Relaxed point defects in BaSrO2 (R-3m)

Each is one defect in a periodic cell, named by the atoms that it adds and removes. Nearby atoms may have rearranged, and its site needn't be the most stable one. Unless it was free, the lattice is the bulk crystal's, which may come from another functional.

One interstitial H atom (Ba12HO24Sr12, charge +1), loosely relaxed in r2SCAN:
49
Lattice="-7.5508 2.1797 -6.2068 -1.8877 -7.629 -6.2068 -9.4385 1.0899 6.2068" pbc="T T T"
Ba -9.426 -5.458 -12.33
Sr -9.419 -3.184 -9.338
O -9.445 -5.452 -7.943
O -5.639 -5.452 -7.859
O -11.278 -2.173 -7.839
O -7.551 -2.187 -7.839
Ba -15.094 -4.352 -6.229
Ba -11.348 -4.346 -6.166
Ba -13.208 -1.092 -6.207
Ba -9.417 -1.089 -6.204
Ba -7.508 -4.344 -6.136
O -7.56 -6.535 -4.551
O -13.176 -3.3 -4.557
O -9.436 -3.262 -4.565
O -5.671 -3.265 -4.564
O -3.779 -6.535 -4.504
O -16.962 -3.276 -4.51
O -11.36 -0.02 -4.549
O -7.544 0.136 -4.349
Sr -5.408 1.013 -3.159
Sr -13.136 -5.47 -3.077
Sr -9.415 -5.439 -3.082
Sr -5.658 -5.446 -3.085
Sr -15.097 -2.182 -3.097
Sr -11.342 -2.2 -3.086
Sr -3.749 -2.197 -3.092
Sr -7.539 -2.133 -3.076
Sr -9.67 1.02 -3.138
Sr -13.256 1.087 -3.086
H -7.548 1.731 -2.585
O -11.312 -4.354 -1.65
O -9.448 -1.083 -1.657
O -5.628 -1.076 -1.653
O -7.545 -4.351 -1.643
O -13.245 -1.075 -1.626
O -1.88 -1.097 -1.639
O -15.102 2.175 -1.643
O -11.338 2.182 -1.645
Ba -13.196 -3.282 -0.004
Ba -9.432 -3.276 0.002
Ba -15.103 0.013 -0.005
Ba -11.31 -0.014 0.024
Ba -3.767 0.014 0.005
Ba -7.543 -0.05 0.054
O -11.32 -2.187 1.679
O -7.549 -2.16 1.659
O -13.161 1.064 1.654
O -9.398 1.101 1.654
Sr -9.437 -1.071 3.125

One interstitial H atom (Ba12HO24Sr12, charge -1), loosely relaxed in r2SCAN:
49
Lattice="-7.5508 2.1797 -6.2068 -1.8877 -7.629 -6.2068 -9.4385 1.0899 6.2068" pbc="T T T"
Sr -9.425 -3.277 -9.309
O -9.472 -5.469 -7.856
O -11.323 -2.187 -7.874
O -5.668 -5.417 -7.844
O -7.523 -2.198 -7.842
Ba -15.104 -4.361 -6.201
Ba -11.341 -4.369 -6.215
Ba -7.56 -4.365 -6.203
Ba -9.431 -1.096 -6.227
O -7.564 -6.561 -4.562
O -17.01 -3.284 -4.556
O -13.2 -3.258 -4.575
O -9.465 -3.273 -4.562
O -11.293 0.021 -4.587
O -3.78 -6.55 -4.541
O -5.846 -3.377 -4.476
O -7.56 0.001 -4.546
Sr -3.769 -2.174 -3.159
Sr -9.435 -5.451 -3.104
Sr -5.683 -5.452 -3.103
Sr -13.214 -5.422 -3.092
Sr -15.088 -2.172 -3.117
Sr -11.334 -2.169 -3.122
Sr -7.564 -2.194 -3.105
Sr -13.211 1.077 -3.122
Sr -9.446 1.083 -3.099
Sr -5.664 1.103 -3.102
O -13.216 -1.092 -1.84
O -11.303 -4.349 -1.66
O -9.461 -1.099 -1.661
O -5.669 -1.084 -1.667
O -1.885 -1.089 -1.661
O -15.082 2.191 -1.656
O -11.343 2.163 -1.666
O -7.546 -4.356 -1.645
Ba -11.324 -6.535 -0.001
Ba -9.442 -3.275 0.007
Ba -5.645 -3.259 -0.021
Ba -13.209 -3.249 0.007
Ba -15.071 -0.011 0.011
Ba -11.351 -0.012 0.018
Ba -7.564 -0.007 -0.006
Ba -3.776 0.011 -0.022
H -13.218 -1.078 0.829
O -7.535 -2.173 1.631
O -9.429 1.096 1.68
O -11.138 -2.276 1.753
O -13.202 1.302 1.755
Sr -9.415 -1.104 3.112

One interstitial H atom (Ba12HO24Sr12, atomic moments summing to 0.7 μB), relaxed in r2SCAN:
49
Lattice="-7.5508 2.1797 -6.2068 -1.8877 -7.629 -6.2068 -9.4385 1.0899 6.2068" pbc="T T T"
Sr -9.437 -3.278 -9.309
O -9.45 -5.456 -7.867
O -5.67 -5.449 -7.876
O -11.326 -2.185 -7.857
O -7.555 -2.185 -7.875
Ba -15.101 -4.357 -6.218
Ba -11.325 -4.356 -6.207
Ba -7.552 -4.36 -6.22
Ba -13.221 -1.096 -6.199
Ba -9.433 -1.092 -6.199
O -7.549 -6.536 -4.557
O -16.995 -3.274 -4.557
O -13.212 -3.275 -4.557
O -9.435 -3.27 -4.557
O -11.322 0.003 -4.563
O -3.773 -6.542 -4.545
O -5.709 -3.296 -4.529
O -7.552 0.005 -4.547
Sr -13.208 -5.451 -3.111
Sr -5.664 -5.453 -3.1
Sr -9.436 -5.449 -3.11
Sr -15.106 -2.181 -3.112
Sr -11.326 -2.183 -3.114
Sr -7.554 -2.176 -3.102
Sr -13.217 1.092 -3.112
Sr -9.435 1.09 -3.117
Sr -5.669 1.093 -3.102
Sr -3.778 -2.179 -3.032
O -11.317 -4.361 -1.668
O -7.552 -4.358 -1.659
O -13.214 -1.09 -1.726
O -9.439 -1.094 -1.669
O -1.882 -1.087 -1.654
O -15.099 2.188 -1.667
O -11.328 2.182 -1.67
O -5.669 -1.088 -1.648
Ba -11.325 -6.537 -0.003
Ba -13.216 -3.301 -0.032
Ba -9.436 -3.271 -0.009
Ba -15.128 0.013 -0.031
Ba -11.296 0.017 -0.031
Ba -7.548 -0.001 0
Ba -3.774 0.006 0.006
H -13.191 -1.083 0.937
O -7.553 -2.175 1.649
O -11.285 -2.207 1.679
O -13.217 1.142 1.679
O -9.434 1.092 1.661
Sr -9.436 -1.084 3.095

One interstitial Zn atom (Ba12O24Sr12Zn, charge +2), relaxed in r2SCAN:
49
Lattice="-7.5508 2.1797 -6.2068 -1.8877 -7.629 -6.2068 -9.4385 1.0899 6.2068" pbc="T T T"
Sr -9.433 -3.285 -9.287
O -9.432 -5.443 -7.905
O -5.649 -5.393 -7.831
O -11.353 -2.268 -7.83
O -7.496 -2.195 -7.829
Ba -15.082 -4.379 -6.196
Ba -11.339 -4.402 -6.223
Ba -7.555 -4.363 -6.197
Ba -13.247 -1.111 -6.15
Ba -9.424 -1.097 -6.248
Ba -3.752 -4.281 -6.12
Ba -5.583 -1.11 -6.121
O -7.592 -6.563 -4.579
O -3.742 -6.499 -4.597
O -17.002 -3.28 -4.578
O -9.479 -3.295 -4.578
O -13.202 -3.236 -4.557
O -11.279 0.028 -4.592
O -7.498 0.009 -4.601
O -5.71 -3.297 -4.516
Sr -11.286 -2.162 -3.195
Sr -13.179 1.115 -3.193
Sr -9.361 1.13 -3.216
Sr -5.712 -5.512 -3.112
Sr -9.431 -5.447 -3.071
Sr -15.104 -2.179 -3.08
Sr -7.63 -2.19 -3.114
Sr -5.674 1.1 -3.078
Sr -13.19 -5.094 -2.98
Sr -4.108 -2.372 -2.933
O -1.913 -1.105 -1.842
O -13.242 -1.106 -1.726
O -9.41 -1.095 -1.741
O -11.314 2.205 -1.743
O -7.605 -4.389 -1.627
O -11.295 -4.282 -1.628
O -5.752 -1.071 -1.622
O -15.021 2.168 -1.627
Ba -11.317 0.004 -0.455
Ba -11.313 -6.531 -0.041
Ba -9.446 -3.245 0.015
Ba -7.592 0.01 -0.019
Ba -3.772 0.017 -0.044
O -7.515 -2.185 1.648
O -11.345 -1.915 1.766
O -12.999 0.942 1.769
O -9.699 0.942 1.773
Zn -11.355 -0.015 2.373
Sr -9.12 -1.249 3.224

One interstitial Zn atom (Ba12O24Sr12Zn), loosely relaxed in r2SCAN:
49
Lattice="-7.5508 2.1797 -6.2068 -1.8877 -7.629 -6.2068 -9.4385 1.0899 6.2068" pbc="T T T"
Sr -9.474 -3.25 -9.323
O -5.734 -5.465 -7.933
O -9.425 -5.439 -7.88
O -7.601 -2.237 -7.928
O -11.357 -2.231 -7.744
Ba -15.111 -4.439 -6.211
Ba -11.282 -4.353 -6.187
Ba -7.505 -4.341 -6.223
Ba -9.388 -1.112 -6.119
Ba -13.31 -1.144 -6.044
O -7.543 -6.477 -4.572
O -13.235 -3.385 -4.593
O -17.005 -3.28 -4.617
O -9.376 -3.292 -4.579
O -11.283 0.026 -4.629
O -3.76 -6.531 -4.534
O -7.534 0.007 -4.532
O -5.546 -3.195 -4.447
Sr -15.159 -2.21 -3.169
Sr -11.325 -2.205 -3.168
Sr -13.235 1.098 -3.162
Sr -9.369 1.127 -3.167
Sr -13.218 -5.533 -3.146
Sr -9.416 -5.43 -3.105
Sr -5.641 -5.409 -3.086
Sr -7.51 -2.182 -3.073
Sr -5.668 1.052 -3.111
Sr -3.833 -2.212 -2.552
O -13.242 -1.111 -2.065
O -9.409 -1.148 -1.76
O -11.362 2.24 -1.765
O -11.295 -4.358 -1.717
O -15.083 2.208 -1.72
O -7.562 -4.372 -1.58
O -1.882 -1.084 -1.555
O -5.72 -1.093 -1.536
Ba -11.052 0.164 -0.307
Ba -13.249 -3.416 -0.239
Ba -15.245 0.047 -0.237
Ba -11.302 -6.528 -0.019
Ba -9.508 -3.241 -0.006
Ba -7.519 0.036 0.013
Ba -3.775 0.058 0.091
Zn -13.055 -1 1.106
O -7.662 -2.137 1.615
O -9.439 1.084 1.688
O -11.433 -2.097 1.819
O -13.198 0.953 1.828
Sr -9.515 -1.057 3.069

One interstitial Zn atom (Ba12O24Sr12Zn, charge +1, atomic moments summing to 0.6 μB), relaxed in r2SCAN:
49
Lattice="-7.5508 2.1797 -6.2068 -1.8877 -7.629 -6.2068 -9.4385 1.0899 6.2068" pbc="T T T"
Sr -9.476 -3.259 -9.324
O -5.724 -5.511 -7.947
O -9.402 -5.431 -7.885
O -7.633 -2.202 -7.947
O -11.348 -2.227 -7.769
Ba -7.524 -4.342 -6.255
Ba -15.105 -4.408 -6.231
Ba -11.286 -4.344 -6.188
Ba -13.314 -1.146 -6.063
Ba -9.419 -1.112 -6.094
O -7.518 -6.471 -4.567
O -16.983 -3.264 -4.599
O -9.365 -3.274 -4.567
O -5.397 -3.113 -4.558
O -11.326 -0.002 -4.565
O -3.761 -6.532 -4.533
O -13.241 -3.337 -4.533
O -7.54 0.009 -4.533
Sr -13.215 -5.543 -3.171
Sr -9.371 1.129 -3.15
Sr -9.414 -5.434 -3.124
Sr -5.629 -5.425 -3.084
Sr -15.165 -2.217 -3.136
Sr -11.317 -2.207 -3.126
Sr -7.514 -2.164 -3.081
Sr -13.231 1.111 -3.129
Sr -5.672 1.054 -3.12
Sr -3.807 -2.197 -2.505
O -11.341 2.248 -1.75
O -11.293 -4.373 -1.734
O -13.222 -1.098 -1.71
O -9.387 -1.135 -1.749
O -15.093 2.213 -1.735
O -7.554 -4.364 -1.619
O -5.715 -1.084 -1.563
O -1.861 -1.075 -1.583
Ba -13.237 -3.495 -0.258
Ba -15.312 0.094 -0.255
Ba -11.089 0.139 -0.287
Ba -11.304 -6.528 -0.023
Ba -9.481 -3.247 -0.027
Ba -7.516 0.024 0.019
Ba -3.786 0.027 0.115
Zn -13.161 -1.057 1.156
O -11.517 -2.039 1.647
O -7.624 -2.17 1.675
O -13.191 0.854 1.657
O -9.453 1.081 1.658
Sr -9.519 -1.044 3.037

One interstitial Ag atom (AgBa12O24Sr12, charge +1), relaxed in r2SCAN:
49
Lattice="-7.5508 2.1797 -6.2068 -1.8877 -7.629 -6.2068 -9.4385 1.0899 6.2068" pbc="T T T"
Sr -9.435 -3.276 -9.297
O -9.452 -5.458 -7.881
O -5.665 -5.399 -7.834
O -11.369 -2.236 -7.828
O -7.507 -2.208 -7.834
Ba -15.09 -4.365 -6.188
Ba -11.334 -4.397 -6.216
Ba -7.568 -4.368 -6.199
Ba -9.424 -1.099 -6.242
Ba -3.761 -4.303 -6.12
Ba -13.256 -1.112 -6.149
Ba -5.606 -1.105 -6.118
O -7.581 -6.551 -4.56
O -3.753 -6.524 -4.587
O -16.981 -3.265 -4.551
O -9.464 -3.287 -4.558
O -11.299 0.015 -4.559
O -7.525 0.011 -4.586
O -5.709 -3.293 -4.513
O -13.201 -3.237 -4.536
Sr -11.289 -2.183 -3.193
Sr -13.194 1.125 -3.195
Sr -9.36 1.135 -3.222
Sr -5.708 -5.498 -3.111
Sr -9.436 -5.447 -3.091
Sr -15.11 -2.187 -3.079
Sr -7.619 -2.194 -3.108
Sr -5.666 1.1 -3.09
Sr -13.197 -5.127 -2.976
Sr -4.094 -2.36 -2.928
O -7.561 -4.366 -1.652
O -13.248 -1.109 -1.727
O -9.408 -1.098 -1.747
O -11.317 2.213 -1.75
O -11.307 -4.279 -1.629
O -5.735 -1.096 -1.622
O -1.893 -1.091 -1.61
O -15.02 2.158 -1.629
Ba -11.317 0.008 -0.536
Ba -11.295 -6.521 -0.035
Ba -9.437 -3.254 0.019
Ba -7.59 0.01 -0.009
Ba -3.777 0.017 -0.033
O -11.309 -2.243 1.697
O -7.515 -2.184 1.672
O -13.251 1.13 1.701
O -9.421 1.104 1.709
Ag -11.357 -0.034 2.247
Sr -9.137 -1.244 3.24

One interstitial Ag atom (AgBa12O24Sr12, charge -1), loosely relaxed in r2SCAN:
49
Lattice="-7.5508 2.1797 -6.2068 -1.8877 -7.629 -6.2068 -9.4385 1.0899 6.2068" pbc="T T T"
Sr -9.445 -3.263 -9.334
O -9.429 -5.454 -7.873
O -5.74 -5.478 -7.902
O -7.614 -2.232 -7.913
O -11.345 -2.202 -7.795
Ba -5.943 -0.959 -6.396
Ba -15.117 -4.407 -6.208
Ba -11.273 -4.333 -6.194
Ba -7.525 -4.334 -6.207
Ba -13.302 -1.141 -6.09
Ba -9.431 -1.1 -6.125
O -7.533 -6.504 -4.573
O -17.006 -3.275 -4.585
O -13.218 -3.321 -4.554
O -9.409 -3.27 -4.567
O -11.296 0.014 -4.58
O -3.769 -6.56 -4.503
O -5.726 -3.303 -4.504
O -7.575 0.023 -4.498
Sr -13.235 -5.5 -3.143
Sr -9.405 -5.436 -3.12
Sr -5.667 -5.429 -3.083
Sr -15.132 -2.204 -3.111
Sr -11.337 -2.192 -3.109
Sr -7.531 -2.198 -3.088
Sr -13.229 1.089 -3.121
Sr -9.388 1.126 -3.142
Sr -5.653 1.085 -3.132
Sr -3.833 -2.206 -2.671
O -13.237 -1.104 -1.919
O -11.275 -4.377 -1.732
O -9.407 -1.146 -1.743
O -15.084 2.224 -1.729
O -11.367 2.229 -1.738
O -7.533 -4.352 -1.619
O -5.696 -1.093 -1.584
O -1.918 -1.111 -1.613
Ba -13.227 -3.56 -0.199
Ba -10.949 0.21 -0.238
Ba -11.309 -6.53 -0.014
Ba -9.486 -3.26 -0.007
Ba -7.502 0.025 0.024
Ba -3.778 0.007 0.086
Ag -13.108 -1.023 0.921
O -11.209 -2.237 1.731
O -7.602 -2.165 1.655
O -9.419 1.104 1.721
O -13.205 1.219 1.738
Sr -9.49 -1.08 3.06

One interstitial Ag atom (AgBa12O24Sr12, atomic moments summing to 0.5 μB), relaxed in r2SCAN:
49
Lattice="-7.5508 2.1797 -6.2068 -1.8877 -7.629 -6.2068 -9.4385 1.0899 6.2068" pbc="T T T"
Sr -9.447 -3.265 -9.333
O -9.442 -5.453 -7.864
O -5.723 -5.494 -7.917
O -7.62 -2.214 -7.915
O -11.347 -2.211 -7.793
Ba -15.111 -4.392 -6.221
Ba -11.281 -4.319 -6.189
Ba -7.526 -4.348 -6.22
Ba -13.308 -1.144 -6.085
Ba -9.444 -1.107 -6.112
O -7.537 -6.51 -4.559
O -16.985 -3.266 -4.571
O -9.406 -3.269 -4.562
O -5.65 -3.254 -4.555
O -11.329 -0.001 -4.557
O -3.764 -6.56 -4.524
O -13.229 -3.301 -4.519
O -7.566 0.021 -4.526
Sr -13.232 -5.517 -3.17
Sr -9.367 1.131 -3.154
Sr -9.419 -5.435 -3.121
Sr -5.66 -5.421 -3.099
Sr -15.142 -2.203 -3.102
Sr -11.329 -2.2 -3.102
Sr -7.528 -2.192 -3.093
Sr -13.231 1.094 -3.101
Sr -5.664 1.083 -3.125
Sr -3.833 -2.217 -2.628
O -11.291 -4.379 -1.729
O -7.538 -4.354 -1.651
O -13.212 -1.094 -1.7
O -9.391 -1.139 -1.745
O -15.096 2.22 -1.732
O -11.345 2.247 -1.748
O -5.695 -1.096 -1.587
O -1.9 -1.099 -1.609
Ba -10.984 0.2 -0.277
Ba -13.231 -3.552 -0.194
Ba -15.36 0.131 -0.198
Ba -11.303 -6.527 -0.027
Ba -9.467 -3.264 -0.016
Ba -7.489 0.016 0.012
Ba -3.794 0.005 0.095
Ag -13.102 -1.02 0.973
O -11.276 -2.22 1.661
O -7.588 -2.176 1.687
O -9.431 1.091 1.679
O -13.226 1.157 1.669
Sr -9.508 -1.076 3.039

One interstitial Ag atom (AgBa12O24Sr12, charge +2, atomic moments summing to 0.9 μB), loosely relaxed in r2SCAN:
49
Lattice="-7.5508 2.1797 -6.2068 -1.8877 -7.629 -6.2068 -9.4385 1.0899 6.2068" pbc="T T T"
Sr -9.414 -3.297 -9.271
O -9.439 -5.451 -7.889
O -5.618 -5.384 -7.799
O -11.354 -2.3 -7.791
O -7.474 -2.169 -7.804
Ba -11.316 -4.403 -6.203
Ba -7.55 -4.351 -6.196
Ba -15.065 -4.32 -6.22
Ba -9.404 -1.115 -6.206
Ba -13.266 -1.126 -6.058
O -7.572 -6.551 -4.577
O -3.731 -6.508 -4.597
O -17.003 -3.284 -4.575
O -9.467 -3.292 -4.568
O -11.291 0.024 -4.576
O -7.495 0.034 -4.603
O -5.676 -3.286 -4.53
O -13.195 -3.244 -4.52
Sr -11.294 -2.195 -3.188
Sr -13.218 1.132 -3.19
Sr -9.334 1.145 -3.248
Sr -9.423 -5.453 -3.095
Sr -5.708 -5.522 -3.119
Sr -15.096 -2.176 -3.053
Sr -7.632 -2.175 -3.139
Sr -5.669 1.119 -3.058
Sr -13.164 -5.194 -3.008
Sr -4.269 -2.463 -2.751
O -2.027 -1.175 -1.798
O -9.385 -1.107 -1.779
O -11.314 2.225 -1.78
O -7.549 -4.344 -1.679
O -13.199 -1.078 -1.703
O -11.273 -4.303 -1.641
O -5.788 -1.059 -1.581
O -15.03 2.19 -1.627
Ba -11.201 0.067 -0.59
Ba -11.283 -6.505 -0.025
Ba -9.402 -3.262 -0.003
Ba -7.584 0.035 0.011
Ba -3.776 0.036 -0.012
Ba -13.16 -3.201 0.061
Ba -15.019 -0.001 0.069
O -7.519 -2.182 1.682
O -9.586 1.008 1.712
O -11.162 -2.203 1.774
O -13.15 1.25 1.767
Ag -11.696 -0.21 2.155
Sr -9.189 -1.17 3.19

One interstitial S atom (Ba12O24SSr12, charge -2), relaxed in r2SCAN:
49
Lattice="-7.5508 2.1797 -6.2068 -1.8877 -7.629 -6.2068 -9.4385 1.0899 6.2068" pbc="T T T"
Sr -9.513 -3.374 -9.343
O -9.578 -5.531 -8.254
O -11.351 -2.155 -7.877
O -5.836 -5.514 -7.838
O -7.69 -2.3 -7.838
Ba -11.351 -4.337 -6.273
Ba -15.127 -4.414 -6.211
Ba -7.491 -4.327 -6.166
Ba -13.278 -1.126 -6.19
Ba -3.879 -4.41 -6.123
Ba -9.533 -1.157 -6.126
Ba -5.759 -1.156 -6.122
O -9.4 -5.42 -5.487
O -3.852 -6.567 -4.589
O -17.019 -3.291 -4.605
O -7.612 -0.054 -4.588
O -13.347 -3.286 -4.481
O -11.47 -0.084 -4.53
O -5.687 -3.285 -4.405
O -7.303 -6.742 -4.289
O -9.487 -2.956 -4.276
Sr -9.352 -5.393 -3.18
Sr -15.207 -2.238 -3.094
Sr -11.435 -2.243 -3.078
Sr -3.786 -2.184 -3.058
Sr -13.327 1.031 -3.078
Sr -9.538 1.03 -3.131
Sr -5.789 1.076 -3.134
Sr -5.67 -5.494 -3.043
Sr -13.49 -5.38 -2.97
Sr -7.59 -2.16 -3.039
O -13.428 -1.212 -1.65
O -5.653 -1.125 -1.668
O -7.567 -4.37 -1.611
O -11.469 -4.318 -1.551
O -9.548 -1.071 -1.603
O -11.368 2.075 -1.608
O -1.992 -1.159 -1.505
O -15.137 2.031 -1.547
Ba -11.549 -0.126 -0.15
Ba -7.541 -0.026 -0.061
Ba -9.498 -3.261 0.001
Ba -3.874 -0.051 0.076
O -11.417 -2.31 1.66
O -7.629 -2.288 1.725
O -13.372 1.078 1.661
S -9.751 0.907 1.821
Sr -9.523 -1.364 3.241
Ba -9.487 1.063 6.124

One interstitial S atom (Ba12O24SSr12), loosely relaxed in r2SCAN:
49
Lattice="-7.5508 2.1797 -6.2068 -1.8877 -7.629 -6.2068 -9.4385 1.0899 6.2068" pbc="T T T"
Sr -9.497 -3.484 -9.183
O -5.818 -5.488 -7.93
O -11.35 -2.148 -7.92
O -9.512 -5.525 -7.822
O -7.584 -2.195 -7.833
Ba -4.02 -4.453 -6.43
Ba -9.507 -1.084 -6.257
Ba -1.969 -7.596 -6.169
Ba -15.155 -4.353 -6.191
Ba -7.649 -4.398 -6.172
Ba -11.4 -4.336 -6.189
Ba -13.266 -1.101 -6.182
Ba -5.709 -1.114 -6.171
O -7.63 -6.54 -4.564
O -3.813 -6.53 -4.562
O -13.294 -3.277 -4.557
O -9.487 -3.246 -4.579
O -5.712 -3.24 -4.553
O -11.362 0.018 -4.572
O -7.602 0.016 -4.595
O -17.053 -3.28 -4.541
Sr -13.272 -5.486 -3.137
Sr -9.466 -5.433 -3.147
Sr -5.664 -5.411 -3.123
Sr -11.395 -2.178 -3.141
Sr -7.653 -2.151 -3.15
Sr -15.193 -2.143 -3.141
Sr -13.252 1.122 -3.144
Sr -9.494 1.066 -3.142
Sr -5.754 1.082 -3.088
Sr -4.027 -2.045 -2.979
O -9.525 -1.089 -1.827
O -7.523 -4.352 -1.727
O -11.408 -4.337 -1.671
O -13.267 -1.101 -1.671
O -11.344 2.264 -1.725
O -5.813 -1.056 -1.618
O -1.952 -1.042 -1.619
O -15.076 2.242 -1.625
Ba -9.407 -3.429 -0.217
Ba -11.483 0.173 -0.212
Ba -3.904 -0.003 0.029
Ba -7.809 -0.104 0.081
O -10.067 -1.417 1.124
S -11.424 -2.191 1.675
O -7.39 -2.22 1.723
O -13.296 1.105 1.666
O -9.439 1.315 1.724
Sr -9.348 -0.991 3.322

One interstitial S atom (Ba12O24SSr12, charge +2), loosely relaxed in r2SCAN:
49
Lattice="-7.5508 2.1797 -6.2068 -1.8877 -7.629 -6.2068 -9.4385 1.0899 6.2068" pbc="T T T"
Sr -6.875 -5.974 -9.676
Sr -9.497 -3.242 -9.335
O -5.567 -5.338 -7.808
O -9.684 -5.236 -7.838
O -11.349 -2.054 -7.824
O -7.588 -2.121 -7.81
Ba -15.051 -4.312 -6.404
Ba -7.622 -4.41 -6.316
Ba -9.539 -1.102 -6.272
Ba -11.412 -4.302 -6.189
Ba -5.675 -1.079 -6.168
Ba -13.283 -1.096 -6.14
O -17.082 -3.033 -4.654
O -3.851 -6.564 -4.604
O -9.542 -3.277 -4.578
O -5.737 -3.276 -4.593
O -11.359 0.018 -4.585
O -7.601 -6.525 -4.531
O -13.4 -3.216 -4.504
O -6.97 0.032 -3.86
Sr -5.663 -5.402 -3.159
Sr -7.756 -2.465 -3.156
Sr -3.735 -2.178 -3.192
Sr -13.132 -5.413 -3.073
Sr -9.495 -5.437 -3.061
Sr -11.385 -2.142 -3.102
Sr -15.068 -1.951 -3.053
Sr -13.205 1.138 -3.084
Sr -9.503 1.148 -3.01
S -6.649 -0.003 -2.256
O -5.78 -1.34 -1.898
O -7.58 -4.375 -1.692
O -9.603 -1.125 -1.747
O -11.343 2.216 -1.714
O -11.325 -4.415 -1.596
O -1.94 -1.077 -1.604
O -13.279 -0.979 -1.598
O -15.156 2.206 -1.604
Ba -11.348 -6.474 -0.002
Ba -13.21 -3.208 0.006
Ba -9.464 -3.153 0.006
Ba -11.329 0.029 -0.011
Ba -3.81 0.045 0.007
Ba -7.741 0.073 0.366
O -13.114 1.101 1.603
O -11.329 -2.106 1.687
O -7.55 -2.105 1.716
O -9.498 1.154 1.754
Sr -9.514 -1.08 3.204

One interstitial S atom (Ba12O24SSr12, charge +4), loosely relaxed in r2SCAN:
49
Lattice="-7.5508 2.1797 -6.2068 -1.8877 -7.629 -6.2068 -9.4385 1.0899 6.2068" pbc="T T T"
O -10.792 -4.801 -10.358
Sr -9.198 -3.024 -9.264
O -9.492 -5.485 -8.377
O -5.54 -5.378 -7.789
O -11.217 -2.175 -7.825
O -7.428 -2.114 -7.792
Ba -11.342 -4.367 -6.266
Ba -15.094 -4.324 -6.184
Ba -13.242 -1.108 -6.186
Ba -9.443 -1.054 -6.185
Ba -7.441 -4.298 -6.126
O -11.417 -0.057 -4.718
O -7.491 -6.499 -4.568
O -13.152 -3.349 -4.579
O -5.645 -3.259 -4.579
O -9.372 -3.239 -4.57
O -16.875 -3.206 -4.434
O -7.653 0.674 -4.152
S -8.525 1.608 -3.291
Sr -9.373 -5.411 -3.172
Sr -11.322 -2.507 -3.207
Sr -13.496 1.256 -3.204
Sr -13.172 -5.443 -3.056
Sr -15.025 -2.135 -3.119
Sr -5.323 1.175 -3.055
Sr -5.695 -5.414 -3.019
Sr -7.54 -2.226 -3.02
Sr -3.823 -2.21 -3.001
Sr -10.816 0.295 -2.528
O -11.334 -4.372 -1.663
O -7.519 -4.343 -1.733
O -13.008 -0.968 -1.654
O -15.115 2.178 -1.662
O -9.346 -1.245 -1.582
O -1.832 -1.056 -1.622
O -5.601 -1 -1.616
O -11.412 2.341 -1.582
Ba -11.18 -6.456 -0.215
Ba -13.125 -3.134 -0.083
Ba -14.946 0.012 -0.077
Ba -7.563 -0.009 -0.056
Ba -9.403 -3.284 0.02
Ba -3.747 -0.023 0.027
Ba -11.312 0.008 0.462
O -7.587 -2.089 1.632
O -11.332 -2.182 1.727
O -13.218 1.082 1.727
O -9.351 1.139 1.679
Sr -9.415 -1.057 3.154

One interstitial S atom (Ba12O24SSr12, charge -1, atomic moments summing to 0.7 μB), relaxed in r2SCAN:
49
Lattice="-7.5508 2.1797 -6.2068 -1.8877 -7.629 -6.2068 -9.4385 1.0899 6.2068" pbc="T T T"
Sr -9.501 -3.348 -9.331
O -9.509 -5.489 -8.105
O -11.339 -2.136 -7.896
O -5.816 -5.475 -7.799
O -7.648 -2.301 -7.799
Ba -11.459 -4.271 -6.326
Ba -15.145 -4.424 -6.168
Ba -13.272 -1.125 -6.176
Ba -7.749 -4.473 -6.124
Ba -3.905 -4.412 -6.144
Ba -5.773 -1.177 -6.145
Ba -9.517 -1.118 -6.145
O -9.787 -5.651 -5.245
O -3.817 -6.571 -4.554
O -17.023 -3.29 -4.583
O -7.599 -0.021 -4.554
O -13.321 -3.29 -4.495
O -5.731 -3.309 -4.507
O -11.429 -0.06 -4.524
O -7.324 -6.664 -4.398
O -9.433 -3.012 -4.397
Sr -5.686 -5.464 -3.087
Sr -15.197 -2.234 -3.062
Sr -11.39 -2.248 -3.103
Sr -7.574 -2.191 -3.086
Sr -3.784 -2.185 -3.081
Sr -13.306 1.069 -3.102
Sr -9.505 1.05 -3.103
Sr -5.763 1.074 -3.123
Sr -13.469 -5.387 -2.966
Sr -9.376 -5.412 -2.977
O -13.381 -1.187 -1.677
O -5.631 -1.125 -1.689
O -7.544 -4.355 -1.597
O -11.418 -4.34 -1.578
O -9.529 -1.101 -1.629
O -1.946 -1.125 -1.601
O -15.132 2.09 -1.578
O -11.381 2.107 -1.63
Ba -11.551 -0.129 -0.164
Ba -7.539 -0.158 -0.119
Ba -9.516 -3.274 0.041
Ba -0.057 -0.032 -0.038
Ba -3.839 -0.054 0.06
O -11.394 -2.267 1.669
O -7.619 -2.262 1.711
S -9.652 0.966 1.75
O -13.323 1.075 1.669
Sr -9.512 -1.343 3.241
